Relaxed point defects in LiTlZn4Mg2S8 (P-4)

Each is one defect in a periodic cell, named by the atoms that it adds and removes. Nearby atoms may have rearranged, and its site needn't be the most stable one. Unless it was free, the lattice is the bulk crystal's, which may come from another functional.

S in place of one Mg atom (Li4Mg7S33Tl4Zn16, charge -2), loosely relaxed in r2SCAN+rVV10:
64
Lattice="11.0154 0 0 0 11.0154 0 0 0 11.0793" pbc="T T T"
Li 0.112 5.411 0.031
Tl 2.747 8.293 0.084
Li 0.019 10.986 0.052
Tl 2.6 2.601 0.152
S 9.194 4.613 1.142
S 6.832 1.146 1.526
S 4.163 4.177 1.472
S 1.407 6.726 1.506
S 6.701 6.879 1.482
S 9.657 9.664 1.511
S 4.195 9.847 1.487
S 1.251 1.207 1.627
S 10.839 4.124 2.262
Mg 5.502 2.702 2.844
Zn 2.83 5.451 2.908
Zn 8.045 5.607 2.913
Mg 0.014 8.182 2.864
Mg 5.481 8.391 2.888
Zn 2.712 11.011 2.854
Zn 8.335 11.011 2.927
S 9.693 1.363 4.124
S 9.564 6.794 4.238
S 4.157 6.871 4.233
S 1.431 9.61 4.238
S 4.118 1.281 4.255
S 6.906 4.122 4.253
S 1.604 4.171 4.331
S 6.967 9.671 4.288
Zn 10.994 0.023 5.437
Zn 8.363 2.658 5.456
Zn 0.06 5.411 5.464
Zn 2.805 2.711 5.562
Zn 5.521 5.492 5.555
Zn 2.765 8.222 5.553
Zn 8.292 8.224 5.558
Zn 5.539 11.004 5.566
S 1.355 1.359 6.824
S 6.872 1.42 6.847
S 9.704 4.049 6.818
S 1.336 6.899 6.843
S 9.713 9.585 6.813
S 4.199 4.089 6.865
S 6.874 6.894 6.867
S 4.189 9.576 6.854
Zn 0.024 2.704 8.184
Zn 5.502 2.745 8.217
Mg 2.749 5.479 8.235
Mg 8.307 5.455 8.223
Zn 5.511 8.225 8.224
Zn 0.039 8.28 8.195
Mg 2.773 11.007 8.231
Mg 8.282 10.977 8.18
S 9.78 1.278 9.55
S 6.747 4.154 9.538
S 9.822 6.841 9.548
S 4.229 1.363 9.587
S 1.292 4.078 9.57
S 4.215 6.87 9.576
S 6.809 9.628 9.565
S 1.276 9.676 9.58
Tl 8.199 2.611 11.042
Li 5.458 5.479 11.047
Li 5.519 11.008 11.014
Tl 8.294 8.182 11.065

S in place of one Mg atom (Li4Mg7S33Tl4Zn16, charge +3, atomic moments summing to 0.7 μB), loosely relaxed in r2SCAN+rVV10:
64
Lattice="11.0154 0 0 0 11.0154 0 0 0 11.0793" pbc="T T T"
Li 5.536 5.542 0.033
Li 10.986 5.459 0.045
Li 5.439 10.966 0.019
S 6.791 1.247 1.488
S 4.143 4.271 1.503
S 1.302 6.751 1.479
S 6.945 6.753 1.487
S 4.053 9.762 1.492
S 9.684 9.761 1.454
S 1.118 1.506 1.737
S 9.697 3.859 1.718
Zn 8.198 10.925 2.727
Mg 5.492 2.777 2.849
Zn 2.756 5.59 2.815
Mg 5.517 8.274 2.811
Mg 11.004 8.267 2.828
S 10.909 2.679 2.859
Zn 8.158 5.636 3.065
Zn 2.85 10.889 3.069
S 9.61 1.337 4.126
S 4.119 1.349 4.244
S 4.1 6.854 4.214
S 6.944 9.693 4.213
S 6.878 4.182 4.255
S 9.632 6.865 4.254
S 1.388 9.641 4.254
S 1.541 4.314 4.37
Zn 8.237 2.836 5.548
Zn 2.787 8.257 5.547
Zn 8.251 8.271 5.536
Zn 5.535 11.006 5.537
Zn 2.807 2.734 5.573
Zn 5.485 5.548 5.568
Zn 10.997 5.569 5.609
Zn 0.068 10.988 5.575
S 1.342 1.435 6.822
S 6.892 1.418 6.808
S 9.679 4.097 6.826
S 6.843 6.949 6.841
S 4.194 9.604 6.83
S 9.689 9.606 6.805
S 4.166 4.111 6.86
S 1.352 6.966 6.853
Zn 0.001 2.761 8.159
Zn 5.53 2.758 8.158
Mg 8.252 5.526 8.205
Mg 2.75 5.553 8.217
Zn 5.507 8.27 8.217
Zn 11.01 8.282 8.223
Mg 2.743 10.989 8.188
Mg 8.253 10.959 8.186
S 9.808 1.293 9.508
S 4.26 1.327 9.554
S 1.205 4.191 9.562
S 6.764 4.159 9.594
S 4.267 6.847 9.593
S 9.784 6.819 9.577
S 1.254 9.689 9.596
S 6.759 9.676 9.602
Tl 8.099 2.466 10.843
Tl 2.93 2.985 10.851
Tl 2.717 8.21 11.033
Tl 8.304 8.266 11.007
Li 10.995 0.02 11.077

S in place of one Mg atom (Li4Mg7S33Tl4Zn16, charge +1, atomic moments summing to 0.7 μB), relaxed in r2SCAN+rVV10:
64
Lattice="11.0154 0 0 0 11.0154 0 0 0 11.0793" pbc="T T T"
Li 10.922 0.021 0.009
Li 5.525 5.53 0.028
Li 5.46 10.991 0.026
S 9.645 4.101 1.31
S 6.822 1.212 1.53
S 1.178 1.557 1.493
S 4.162 4.277 1.528
S 1.344 6.74 1.531
S 6.928 6.759 1.489
S 4.042 9.789 1.493
S 9.658 9.756 1.518
S 0.042 2.994 2.485
Mg 5.511 8.286 2.8
Mg 5.509 2.761 2.86
Zn 2.779 5.545 2.928
Zn 8.265 5.503 2.913
Mg 11.009 8.256 2.856
Zn 8.258 10.983 2.914
Zn 2.78 10.949 3.028
S 4.097 1.342 4.248
S 6.94 4.157 4.233
S 9.629 6.804 4.229
S 4.144 6.888 4.234
S 6.901 9.646 4.244
S 9.542 1.259 4.302
S 1.376 9.672 4.267
S 1.56 4.256 4.386
Zn 8.273 2.734 5.542
Zn 5.534 5.521 5.536
Zn 8.258 8.223 5.523
Zn 2.778 8.264 5.544
Zn 10.99 0.002 5.575
Zn 2.783 2.736 5.599
Zn 0.025 5.508 5.581
Zn 5.512 10.99 5.552
S 6.826 1.414 6.845
S 9.671 4.091 6.844
S 9.669 9.55 6.837
S 1.345 1.4 6.86
S 4.205 4.105 6.851
S 6.853 6.92 6.862
S 1.343 6.974 6.857
S 4.168 9.601 6.868
Zn 5.499 2.75 8.198
Zn 11.012 2.753 8.175
Mg 2.771 5.542 8.176
Mg 8.26 5.493 8.229
Zn 5.512 8.258 8.22
Zn 11.013 8.274 8.235
Mg 2.731 10.993 8.245
Mg 8.227 10.956 8.166
S 9.748 1.299 9.502
S 1.254 4.191 9.525
S 4.241 1.343 9.594
S 6.737 4.151 9.592
S 9.762 6.841 9.585
S 4.25 6.853 9.596
S 1.232 9.683 9.642
S 6.756 9.664 9.612
Tl 8.095 2.521 10.916
Tl 2.86 2.927 10.963
Li 0.056 5.534 11.047
Tl 2.711 8.206 11.064
Tl 8.302 8.276 11.053

S in place of one Mg atom (Li4Mg7S33Tl4Zn16, charge -1, atomic moments summing to 0.6 μB), loosely relaxed in r2SCAN+rVV10:
64
Lattice="11.0154 0 0 0 11.0154 0 0 0 11.0793" pbc="T T T"
Li 0.14 5.475 0.014
Tl 2.763 8.293 0.003
Li 11.013 0.011 0.057
Tl 2.708 2.618 0.076
S 9.314 4.548 1.179
S 6.827 1.192 1.543
S 4.158 4.202 1.487
S 1.409 6.799 1.51
S 6.778 6.831 1.479
S 9.65 9.708 1.511
S 4.159 9.786 1.488
S 1.334 1.228 1.57
S 10.943 3.713 2.157
Mg 5.492 2.738 2.874
Zn 2.793 5.484 2.881
Zn 8.109 5.593 2.926
Mg 0.018 8.249 2.868
Mg 5.49 8.324 2.868
Zn 2.735 11.007 2.882
Zn 8.315 11.013 2.943
S 9.67 1.328 4.174
S 4.141 6.848 4.233
S 9.602 6.806 4.229
S 4.103 1.301 4.261
S 6.934 4.133 4.256
S 1.503 4.191 4.275
S 1.43 9.645 4.263
S 6.935 9.661 4.267
Zn 10.977 0.013 5.49
Zn 2.733 2.714 5.539
Zn 8.358 2.657 5.479
Zn 0.041 5.454 5.525
Zn 5.522 5.486 5.545
Zn 2.773 8.23 5.541
Zn 8.276 8.232 5.546
Zn 5.527 11.001 5.566
S 6.866 1.413 6.844
S 4.168 4.08 6.829
S 9.692 4.064 6.834
S 9.689 9.572 6.837
S 1.33 1.379 6.851
S 1.349 6.911 6.851
S 6.865 6.896 6.858
S 4.182 9.575 6.858
Zn 0.008 2.735 8.208
Zn 5.495 2.743 8.178
Mg 2.754 5.476 8.225
Mg 8.291 5.47 8.224
Zn 5.524 8.242 8.216
Zn 0.022 8.266 8.201
Mg 2.76 11.004 8.222
Mg 8.272 10.987 8.201
S 6.726 4.159 9.548
S 4.269 1.331 9.562
S 9.743 1.33 9.585
S 1.306 4.091 9.582
S 9.811 6.832 9.556
S 4.231 6.862 9.573
S 6.805 9.63 9.587
S 1.253 9.681 9.593
Tl 8.113 2.623 11.023
Li 5.466 5.49 11.075
Tl 8.317 8.208 11.067
Li 5.516 10.99 11.055

S in place of one Zn atom (Li4Mg8S33Tl4Zn15, charge +4), loosely relaxed in r2SCAN+rVV10:
64
Lattice="11.0154 0 0 0 11.0154 0 0 0 11.0793" pbc="T T T"
Li 10.994 5.528 0.013
Tl 8.296 8.184 0.023
Tl 2.734 8.312 0.016
Li 0.009 11.011 0.009
Tl 3.081 2.422 0.298
Tl 7.986 3.05 0.268
S 1.303 1.244 1.518
S 6.808 1.274 1.51
S 4.201 4.241 1.536
S 9.691 4.287 1.517
S 6.861 6.741 1.511
S 1.353 6.772 1.474
S 4.129 9.797 1.5
S 9.653 9.76 1.467
Zn 2.768 5.562 2.839
Mg 5.5 8.275 2.829
Mg 11.008 8.268 2.846
Zn 8.228 10.957 2.828
Mg 11.011 2.771 2.866
Zn 8.272 5.554 2.896
Zn 2.712 10.976 2.889
Mg 5.523 2.766 2.994
S 9.58 1.315 4.174
S 1.432 4.193 4.197
S 4.107 6.843 4.227
S 6.907 9.679 4.233
S 4.028 1.312 4.281
S 6.997 4.197 4.308
S 9.605 6.837 4.281
S 1.41 9.683 4.288
Zn 8.166 2.582 5.45
Zn 2.881 2.931 5.429
Zn 0.167 5.639 5.434
Zn 10.825 10.871 5.416
Zn 5.534 5.558 5.543
Zn 2.8 8.261 5.537
Zn 8.22 8.255 5.534
Zn 5.486 10.971 5.536
S 6.806 1.398 6.846
S 4.212 4.11 6.849
S 1.171 1.552 6.858
S 9.814 3.962 6.862
S 6.849 6.932 6.871
S 1.343 6.972 6.852
S 4.17 9.598 6.867
S 9.664 9.555 6.855
S 11.014 2.748 8.134
Mg 2.822 5.6 8.104
Mg 8.172 10.913 8.112
Zn 5.514 2.755 8.2
Zn -0.001 8.264 8.237
Mg 8.242 5.567 8.281
Zn 5.507 8.259 8.26
Mg 2.746 10.945 8.271
S 9.837 1.621 9.328
S 1.158 3.869 9.324
S 4.265 1.323 9.529
S 6.737 4.179 9.561
S 9.806 6.817 9.572
S 4.185 6.871 9.603
S 6.826 9.632 9.62
S 1.206 9.696 9.591
Li 5.465 5.562 11.075
Li 5.534 10.96 11.055

S in place of one Zn atom (Li4Mg8S33Tl4Zn15, charge +2), loosely relaxed in r2SCAN+rVV10:
64
Lattice="11.0154 0 0 0 11.0154 0 0 0 11.0793" pbc="T T T"
Tl 2.775 8.257 0.008
Li 5.549 10.949 0.004
Tl 8.172 2.868 0.095
Li 0.089 10.941 0.079
Tl 3 2.482 0.195
S 6.835 1.275 1.492
S 4.16 4.252 1.5
S 9.664 4.277 1.511
S 1.34 6.771 1.465
S 6.828 6.779 1.475
S 4.121 9.785 1.509
S 9.633 9.76 1.464
S 1.338 1.253 1.561
Zn 2.739 5.539 2.848
Mg 0.007 8.303 2.824
Mg 5.502 8.288 2.845
Zn 8.243 11.001 2.843
Mg 5.5 2.762 2.899
Mg 11.003 2.788 2.878
Zn 8.233 5.559 2.857
Zn 2.735 10.99 2.928
S 9.574 1.347 4.206
S 1.408 4.209 4.228
S 6.901 4.212 4.213
S 4.076 6.859 4.211
S 9.575 6.911 4.184
S 6.903 9.71 4.228
S 4.054 1.343 4.284
S 1.393 9.699 4.297
Zn 8.214 2.765 5.474
Zn 2.821 2.895 5.475
Zn 5.506 5.554 5.516
Zn 11.006 5.604 5.459
Zn 2.764 8.254 5.546
Zn 8.227 8.278 5.519
Zn 10.873 10.958 5.488
Zn 5.516 0.003 5.56
S 9.593 4.213 6.663
S 6.866 1.433 6.839
S 1.317 6.936 6.832
S 6.815 6.96 6.827
S 4.165 9.607 6.841
S 1.286 1.46 6.916
S 4.197 4.112 6.853
S 9.656 9.584 6.864
Mg 2.742 5.528 8.148
Zn 5.542 2.763 8.193
Mg 8.239 5.55 8.175
Zn 5.492 8.262 8.22
Zn 11.014 8.255 8.216
Mg 8.231 10.989 8.204
S 0.059 2.682 8.296
Mg 2.779 10.944 8.278
S 4.316 1.302 9.543
S 1.309 3.864 9.541
S 9.783 6.81 9.55
S 6.784 4.168 9.56
S 4.201 6.833 9.563
S 6.799 9.627 9.592
S 1.253 9.65 9.594
S 9.825 1.318 9.66
Li 5.493 5.519 11.054
Li 11.002 5.481 11.063
Tl 8.294 8.193 11.065

S in place of one Zn atom (Li4Mg8S33Tl4Zn15, charge +3, atomic moments summing to 0.7 μB), loosely relaxed in r2SCAN+rVV10:
64
Lattice="11.0154 0 0 0 11.0154 0 0 0 11.0793" pbc="T T T"
Tl 8.296 8.204 0.003
Tl 2.774 8.26 0.026
Li 0.091 10.963 0.044
Tl 3.025 2.433 0.232
Tl 8.101 2.976 0.172
S 6.849 1.274 1.483
S 4.155 4.237 1.507
S 9.688 4.287 1.525
S 1.347 6.76 1.472
S 6.837 6.774 1.475
S 4.128 9.787 1.509
S 9.653 9.774 1.453
S 1.327 1.233 1.561
Mg 0.011 8.298 2.822
Mg 5.501 8.281 2.842
Zn 8.255 10.989 2.837
Mg 5.5 2.752 2.914
Mg 11.013 2.773 2.883
Zn 2.738 5.529 2.857
Zn 8.237 5.568 2.86
Zn 2.733 10.975 2.926
S 9.578 1.337 4.208
S 1.402 4.198 4.24
S 6.914 4.215 4.223
S 4.077 6.852 4.21
S 9.575 6.901 4.2
S 6.909 9.708 4.218
S 4.044 1.332 4.288
S 1.396 9.692 4.304
Zn 8.183 2.714 5.457
Zn 2.842 2.908 5.468
Zn 0.016 5.612 5.458
Zn 5.502 5.558 5.517
Zn 2.764 8.242 5.544
Zn 8.215 8.277 5.516
Zn 10.849 10.918 5.468
Zn 5.507 10.999 5.546
S 9.496 4.267 6.618
S 6.842 1.423 6.834
S 1.315 6.933 6.84
S 6.808 6.964 6.826
S 4.17 9.591 6.837
S 4.204 4.112 6.857
S 9.659 9.561 6.862
S 1.268 1.458 6.961
Mg 2.769 5.55 8.136
Mg 8.223 10.974 8.147
Zn 5.527 2.751 8.194
Mg 8.2 5.602 8.234
Zn 0.001 8.249 8.227
Zn 5.499 8.272 8.238
S 0.097 2.672 8.277
Mg 2.799 10.907 8.301
S 4.319 1.293 9.547
S 9.937 1.463 9.498
S 1.285 3.819 9.502
S 6.756 4.17 9.561
S 4.203 6.846 9.574
S 9.788 6.815 9.567
S 1.249 9.643 9.599
S 6.828 9.643 9.59
Li 5.474 5.526 11.068
Li 10.995 5.504 11.076
Li 5.558 10.942 11.078

S in place of one Zn atom (Li4Mg8S33Tl4Zn15, charge +1, atomic moments summing to 0.7 μB), loosely relaxed in r2SCAN+rVV10:
64
Lattice="11.0154 0 0 0 11.0154 0 0 0 11.0793" pbc="T T T"
Tl 8.143 2.789 0.05
Li 5.53 10.975 0.014
Tl 2.969 2.592 0.142
Li 10.997 10.982 0.064
S 1.338 1.282 1.505
S 6.8 1.264 1.54
S 4.177 4.273 1.53
S 9.626 4.254 1.473
S 1.329 6.757 1.456
S 6.845 6.794 1.484
S 9.641 9.732 1.524
S 4.109 9.765 1.489
Mg 10.991 2.792 2.842
Zn 8.25 5.547 2.847
Mg 5.501 8.293 2.838
Mg 5.512 2.775 2.914
Zn 2.731 5.543 2.856
Mg 0.008 8.262 2.855
Zn 2.723 11.011 2.872
Zn 8.241 11.012 2.863
S 4.067 1.33 4.233
S 9.587 1.357 4.211
S 1.392 4.21 4.216
S 6.931 4.21 4.226
S 4.08 6.868 4.211
S 9.585 6.871 4.216
S 6.907 9.693 4.237
S 1.395 9.709 4.265
Zn 2.822 2.868 5.437
Zn 5.503 0.004 5.538
Zn 8.254 2.777 5.522
Zn 10.973 5.529 5.526
Zn 5.526 5.556 5.503
Zn 2.753 8.272 5.527
Zn 8.251 8.276 5.527
Zn 10.925 11.004 5.503
S 1.445 1.434 6.795
S 6.833 1.436 6.82
S 4.203 4.114 6.81
S 9.63 4.138 6.778
S 6.841 6.942 6.834
S 1.304 6.957 6.814
S 4.179 9.586 6.834
S 9.653 9.623 6.855
Mg 2.777 5.566 8.095
Zn 5.53 2.776 8.192
Mg 8.247 5.511 8.205
Zn 5.497 8.234 8.212
Zn 11.003 8.283 8.204
Mg 8.175 10.995 8.215
Mg 2.795 10.951 8.253
S 0.354 2.51 8.443
S 4.305 1.318 9.549
S 1.421 4.002 9.53
S 9.773 6.843 9.55
S 6.735 4.189 9.585
S 4.193 6.84 9.567
S 6.749 9.61 9.598
S 1.23 9.692 9.587
S 9.568 1.22 9.761
Li 10.98 5.472 11.047
Li 5.484 5.547 11.077
Tl 8.294 8.235 11.069
Tl 2.732 8.27 11.063

S in place of one Tl atom (Li4Mg8S33Tl3Zn16, charge +3), loosely relaxed in r2SCAN+rVV10:
64
Lattice="11.0154 0 0 0 11.0154 0 0 0 11.0793" pbc="T T T"
S 2.75 2.763 0.022
Tl 8.275 8.25 0
Li 5.517 0.004 0.065
Li 10.987 5.525 0.075
S 1.625 1.553 1.221
S 3.877 3.987 1.223
S 6.89 1.26 1.469
S 9.622 4.26 1.477
S 6.841 6.743 1.48
S 1.321 6.804 1.487
S 4.169 9.729 1.472
S 9.675 9.792 1.479
Mg 5.539 2.667 2.835
Mg 10.981 2.863 2.845
Mg 5.555 8.264 2.844
Zn 8.24 5.518 2.874
Mg 10.967 8.283 2.856
Zn 8.266 11.007 2.867
Zn 2.556 5.683 3.007
Zn 2.967 10.813 3.037
S 4.102 1.347 4.247
S 9.651 1.343 4.185
S 6.867 4.166 4.196
S 9.594 6.831 4.233
S 4.096 6.853 4.214
S 1.414 9.67 4.237
S 6.93 9.694 4.24
S 1.413 4.165 4.255
Zn 2.761 2.755 5.522
Zn 8.262 2.755 5.459
Zn 5.513 5.53 5.524
Zn 11.009 5.53 5.547
Zn 8.267 8.262 5.528
Zn 5.521 10.996 5.55
Zn 11.011 11.003 5.526
Zn 2.758 8.255 5.596
S 1.363 1.419 6.821
S 6.873 1.399 6.839
S 4.158 4.09 6.824
S 9.652 4.111 6.835
S 6.83 6.94 6.826
S 9.698 9.591 6.83
S 1.356 6.874 6.892
S 4.156 9.653 6.893
Zn 10.776 2.519 7.981
Zn 5.752 2.986 7.998
Mg 2.841 5.516 8.246
Mg 8.26 5.568 8.224
Zn 0.002 8.257 8.2
Zn 5.518 8.273 8.201
Mg 8.252 10.947 8.229
Mg 2.663 11.003 8.257
S 9.745 1.316 9.58
S 6.791 4.182 9.599
S 9.796 6.843 9.584
S 4.268 6.869 9.594
S 1.247 9.644 9.613
S 6.735 9.67 9.607
S 3.97 1.651 9.921
S 1.529 3.882 9.936
Li 0.016 0.005 11.042
Li 5.497 5.509 11.037
Tl 8.275 2.745 11.063
Tl 2.758 8.243 11.063

S in place of one Tl atom (Li4Mg8S33Tl3Zn16, charge +1), loosely relaxed in r2SCAN+rVV10:
64
Lattice="11.0154 0 0 0 11.0154 0 0 0 11.0793" pbc="T T T"
Tl 8.257 8.27 0.014
Li 5.479 0.031 0.061
S 1.476 1.267 1.411
S 4.156 4.156 1.423
S 6.891 1.26 1.49
S 9.678 4.227 1.494
S 1.355 6.749 1.487
S 6.86 6.76 1.507
S 4.169 9.707 1.486
S 9.672 9.765 1.506
Mg 0.032 2.737 2.83
Zn 2.754 5.477 2.834
Mg 0.01 8.253 2.848
Mg 5.541 2.723 2.854
Zn 8.271 5.489 2.863
Mg 5.53 8.256 2.878
Zn 2.812 10.972 2.859
Zn 8.264 11.004 2.884
S 4.103 1.327 4.221
S 9.609 1.34 4.232
S 1.424 4.161 4.221
S 6.918 4.169 4.238
S 4.078 6.831 4.218
S 9.602 6.835 4.222
S 1.423 9.689 4.218
S 6.921 9.691 4.264
Zn 2.759 2.74 5.502
Zn 8.255 2.75 5.543
Zn 0.004 5.503 5.519
Zn 5.514 5.527 5.521
Zn 2.754 8.274 5.542
Zn 8.273 8.253 5.532
Zn 11.013 11.001 5.529
Zn 5.493 0.001 5.554
S 1.349 1.415 6.816
S 4.155 4.099 6.814
S 9.676 4.099 6.841
S 1.327 6.927 6.833
S 6.836 6.938 6.839
S 9.679 9.598 6.841
S 6.797 1.427 6.897
S 4.145 9.646 6.894
Zn 10.994 2.718 8.155
Zn 5.583 2.931 8.163
Mg 2.76 5.526 8.192
Mg 8.267 5.535 8.216
Zn 5.509 8.275 8.21
Zn 11.01 8.26 8.207
Mg 8.245 10.993 8.223
Mg 2.665 0.009 8.259
S 1.316 4.07 9.544
S 9.768 1.326 9.551
S 6.809 4.173 9.623
S 4.259 6.842 9.559
S 9.755 6.867 9.587
S 1.261 9.632 9.615
S 6.728 9.694 9.605
S 3.954 1.672 9.87
Tl 8.318 2.718 11.076
S 2.694 2.809 11.077
Li 0.017 5.475 11.061
Li 5.512 5.523 11.071
Tl 2.775 8.21 11.077
Li 0.003 11.009 11.066

S in place of one Tl atom (Li4Mg8S33Tl3Zn16, charge +2, atomic moments summing to 0.7 μB), loosely relaxed in r2SCAN+rVV10:
64
Lattice="11.0154 0 0 0 11.0154 0 0 0 11.0793" pbc="T T T"
Li 5.452 0.069 0.035
Tl 8.242 2.724 0
Li 0.003 5.496 0.047
Tl 8.279 8.273 0.008
S 1.588 1.512 1.085
S 4.164 9.705 1.449
S 6.844 1.274 1.507
S 9.628 4.24 1.464
S 1.343 6.758 1.522
S 6.885 6.777 1.51
S 9.678 9.79 1.503
S 4.284 4.411 1.616
Mg 0.023 2.834 2.794
Zn 8.251 0.006 2.869
Mg 5.564 2.774 2.899
Zn 8.271 5.506 2.884
Zn 2.758 5.552 2.919
Mg 5.541 8.265 2.864
Mg 10.992 8.258 2.853
Zn 2.971 10.832 2.995
S 4.102 1.354 4.229
S 9.643 1.365 4.173
S 1.424 4.17 4.227
S 9.606 6.835 4.246
S 1.413 9.688 4.216
S 6.929 9.699 4.25
S 6.95 4.193 4.285
S 4.1 6.887 4.267
Zn 2.738 2.748 5.512
Zn 8.302 2.753 5.539
Zn 0.002 5.499 5.534
Zn 5.527 5.549 5.545
Zn 8.258 8.253 5.534
Zn 5.509 11.014 5.546
Zn 10.985 11.012 5.502
Zn 2.741 8.266 5.586
S 1.334 1.396 6.801
S 4.15 4.092 6.809
S 9.678 9.599 6.825
S 6.827 1.418 6.864
S 9.712 4.087 6.889
S 1.329 6.892 6.875
S 6.846 6.944 6.868
S 4.162 9.637 6.883
Zn 10.913 2.576 8.135
Zn 5.596 2.903 8.115
Mg 2.798 5.506 8.214
Mg 8.253 5.515 8.233
Zn 10.978 8.241 8.198
Zn 5.506 8.271 8.224
Mg 2.618 10.941 8.205
Mg 8.218 10.954 8.215
S 9.698 1.297 9.579
S 6.76 4.161 9.608
S 4.24 6.847 9.576
S 9.765 6.834 9.594
S 1.222 9.605 9.611
S 6.72 9.678 9.625
S 3.917 1.548 9.719
S 1.387 3.859 9.698
S 2.678 2.733 10.901
Li 10.995 11 11.023
Li 5.534 5.562 11.055
Tl 2.725 8.191 11.075

Li in place of one S atom (Li5Mg8S31Tl4Zn16, charge +1), loosely relaxed in r2SCAN+rVV10:
64
Lattice="11.0154 0 0 0 11.0154 0 0 0 11.0793" pbc="T T T"
Tl 2.197 2.222 0.476
S 4.042 4.121 1.377
S 9.643 4.307 1.414
S 6.853 6.811 1.398
S 4.21 9.748 1.402
S 6.886 1.3 1.469
S 1.406 6.779 1.458
S 9.736 9.804 1.457
Li 0.254 0.379 2.647
Mg 5.498 2.847 2.747
Zn 8.225 0.001 2.795
Zn 2.869 5.479 2.752
Zn 8.229 5.589 2.763
Mg 0.032 8.214 2.783
Mg 5.565 8.283 2.803
Zn 3.16 10.752 3.089
Mg 10.444 3.432 3.45
S 9.627 1.311 4.206
S 4.158 1.393 4.218
S 1.504 4.233 4.226
S 6.964 4.202 4.169
S 9.644 6.834 4.183
S 4.135 6.871 4.164
S 1.411 9.745 4.16
S 6.963 9.697 4.208
Zn 5.578 0.037 5.534
Zn 5.541 5.543 5.501
Zn 0.125 5.61 5.55
Zn 2.848 8.234 5.536
Zn 8.302 8.261 5.492
Zn 0.044 0.04 5.639
Zn 2.782 2.781 5.551
Zn 8.177 2.795 5.582
S 9.745 4.107 6.724
S 1.387 1.443 6.835
S 4.223 4.121 6.796
S 6.893 6.951 6.801
S 4.208 9.64 6.786
S 9.71 9.598 6.815
S 6.829 1.465 6.86
S 1.43 6.96 6.859
Mg 8.269 0.025 8.166
Mg 2.878 0.088 8.235
Zn 0.086 2.854 8.2
Mg 8.331 5.516 8.151
Zn 0.07 8.295 8.188
Zn 5.544 8.292 8.153
Zn 5.431 2.776 8.299
Mg 2.779 5.416 8.278
S 9.758 1.411 9.483
S 6.827 4.207 9.53
S 4.319 6.861 9.513
S 9.835 6.867 9.533
S 1.368 9.677 9.527
S 1.33 4.082 9.628
S 6.782 9.714 9.552
S 4.169 1.461 9.661
Li 10.875 10.884 10.77
Tl 8.258 8.225 10.932
Li 5.505 0.116 10.999
Tl 8.247 2.754 11.003
Li 0.097 5.487 11.017
Tl 2.796 8.182 10.994
Li 5.437 5.412 11.055

Li in place of one S atom (Li5Mg8S31Tl4Zn16, charge +3), loosely relaxed in r2SCAN+rVV10:
64
Lattice="11.0154 0 0 0 11.0154 0 0 0 11.0793" pbc="T T T"
Li 5.553 0.018 0.01
Li 5.544 5.535 0.008
S 9.622 4.312 1.418
S 4.14 9.78 1.441
S 6.889 1.269 1.465
S 4.153 4.22 1.494
S 1.384 6.757 1.457
S 6.856 6.842 1.45
S 9.697 9.742 1.509
Li 0.121 0.183 2.781
Mg 5.553 2.733 2.823
Zn 2.76 5.541 2.833
Zn 8.211 5.578 2.791
Mg 0 8.152 2.823
Mg 5.536 8.305 2.818
Zn 8.199 10.989 2.826
Zn 3.151 10.661 3.223
Mg 10.44 3.405 3.422
S 9.616 1.305 4.213
S 1.483 4.21 4.248
S 6.952 4.182 4.18
S 9.597 6.809 4.218
S 4.128 6.854 4.175
S 1.361 9.706 4.214
S 6.942 9.682 4.229
S 4.132 1.365 4.254
Zn 5.572 0.001 5.549
Zn 5.547 5.527 5.502
Zn 2.843 8.227 5.534
Zn 8.277 8.255 5.525
Zn 2.773 2.77 5.56
Zn 8.203 2.793 5.563
Zn 0.071 5.59 5.554
Zn -0.001 0.03 5.678
S 6.885 1.423 6.821
S 4.207 4.111 6.807
S 9.72 4.104 6.763
S 6.868 6.93 6.815
S 1.356 7.014 6.808
S 4.21 9.603 6.806
S 9.676 9.602 6.848
S 1.379 1.439 6.85
Zn 0.024 2.785 8.149
Zn 5.583 2.793 8.137
Mg 2.794 5.596 8.11
Mg 8.281 0.029 8.217
Mg 8.286 5.511 8.174
Zn 0.03 8.309 8.207
Zn 5.557 8.267 8.18
Mg 2.792 11.005 8.18
S 4.348 1.32 9.511
S 9.779 1.429 9.543
S 1.268 4.246 9.499
S 4.302 6.841 9.545
S 9.819 6.848 9.535
S 6.772 4.188 9.561
S 1.341 9.669 9.571
S 6.782 9.694 9.572
Tl 3.116 3.105 10.649
Li 10.687 10.716 10.734
Tl 8.236 2.765 11.032
Tl 2.787 8.184 11.022
Tl 8.246 8.191 10.952
Li 0.032 5.53 11.073
